Relaxed structures: V(110) on Y2O3(110) (bixbyite structure)

The metal film is strained to fit the substrate, and the learned potential PET-MAD placed it. DFT then relaxed the substrate's upper half and the film's two nearest planes, with the rest of the film rigid.

The substrate's slab alone (48 O and 32 Y atoms), relaxed in r2SCAN+rVV10:
80
Lattice="-3.0551 8.641 0 -9.1652 0 0 0 0 32.9413" pbc="T T F"
O -3.92 4.39 5.5
O -6.877 6.312 5.565
O -9.703 2.735 5.732
Y -7.374 8.434 5.7
O -5.504 1.663 5.784
Y -7.662 2.129 5.909
Y -4.6 6.423 5.876
Y -1.822 4.477 6.059
O -2.401 6.682 6.081
O -5.33 8.623 6.123
Y -4.784 3.307 7.224
O -8.303 0.817 7.447
Y -1.335 1.385 7.526
O -7.094 3.423 7.501
O -8.297 7.821 7.514
Y -7.466 5.655 7.609
O -2.595 3.245 7.749
O -9.658 5.267 7.75
O -5.146 5.54 7.792
Y -10.524 7.386 7.859
O -2.322 0.101 9.156
O -5.114 2.201 9.238
Y -7.428 2.013 9.287
O -2.597 6.333 9.424
Y -4.58 0.002 9.524
O -9.64 2.306 9.548
Y -1.542 4.313 9.504
O -7.107 6.431 9.734
Y -4.792 6.62 9.735
O -9.907 8.563 9.817
Y -1.72 1.218 11.097
O -7.105 3.055 11.22
O -9.642 5.394 11.198
O -2.582 3.374 11.29
Y -4.781 2.96 11.364
O -5.115 5.175 11.445
Y -10.891 7.281 11.364
O -3.914 0.801 11.519
O -3.914 7.835 11.528
Y -7.44 5.261 11.607
O -6.969 0.005 12.915
O -0.727 1.928 12.999
Y -10.495 4.181 12.992
Y -4.579 6.478 13.232
O -6.837 6.801 13.151
Y -7.639 2.16 13.259
O -2.325 6.163 13.315
Y -4.775 0.134 13.5
O -5.383 2.386 13.469
O -8.311 4.314 13.556
O -2.221 3.514 14.943
O -5.26 5.106 14.928
Y -10.882 7.713 14.859
O -4.059 7.788 15.019
Y -1.328 1.354 15.082
Y -7.455 5.687 15.098
O -3.526 0.939 15.195
O -8.153 1.282 15.294
Y -4.383 3.077 15.313
O -8.685 7.569 15.273
O -8.488 4.413 16.672
Y -4.425 6.326 16.72
O -11.26 6.484 16.679
O -5.619 2.007 16.926
Y -1.558 4.298 17.004
O -6.601 6.588 17.041
Y -7.604 8.6 17.081
O -1.011 2.081 17.196
Y -7.832 2.284 17.328
O -3.815 4.218 17.33
Y -7.971 5.505 18.52
O -4.061 7.398 18.615
O -8.79 7.585 18.555
O -3.488 1.202 18.741
Y -4.816 2.936 18.69
Y -10.899 7.243 18.701
O -8.295 0.809 18.864
Y -1.322 0.805 18.897
O -6.807 3.684 18.932
O -10.125 5.14 18.953

The strained film alone (48 V atoms), relaxed in r2SCAN+rVV10:
48
Lattice="-3.0551 8.641 0 -9.1652 0 0 0 0 32.9413" pbc="T T F"
V -6.383 0.543 21.448
V -8.929 1.263 21.448
V -2.31 1.983 21.448
V -4.856 2.703 21.448
V -7.402 3.423 21.448
V -9.947 4.143 21.448
V -3.328 4.863 21.448
V -5.874 5.583 21.448
V -8.42 6.303 21.448
V -10.966 7.023 21.448
V -4.346 7.744 21.448
V -6.892 8.464 21.448
V -1.802 0.543 23.335
V -4.348 1.263 23.335
V -6.894 1.983 23.335
V -9.44 2.703 23.335
V -2.82 3.423 23.335
V -5.366 4.144 23.335
V -7.912 4.864 23.335
V -10.458 5.584 23.335
V -3.839 6.304 23.335
V -6.385 7.024 23.335
V -8.931 7.744 23.335
V -11.476 8.464 23.335
V -6.385 0.544 25.346
V -8.931 1.264 25.346
V -2.312 1.984 25.346
V -4.858 2.705 25.346
V -7.403 3.425 25.346
V -9.949 4.145 25.346
V -3.33 4.865 25.346
V -5.876 5.585 25.346
V -8.422 6.305 25.346
V -10.968 7.025 25.346
V -4.348 7.745 25.346
V -6.894 8.465 25.346
V -1.802 0.544 27.451
V -4.348 1.264 27.451
V -6.894 1.984 27.451
V -9.44 2.705 27.451
V -2.821 3.425 27.451
V -5.367 4.145 27.451
V -7.913 4.865 27.451
V -10.458 5.585 27.451
V -3.839 6.305 27.451
V -6.385 7.025 27.451
V -8.931 7.745 27.451
V -11.477 8.465 27.451
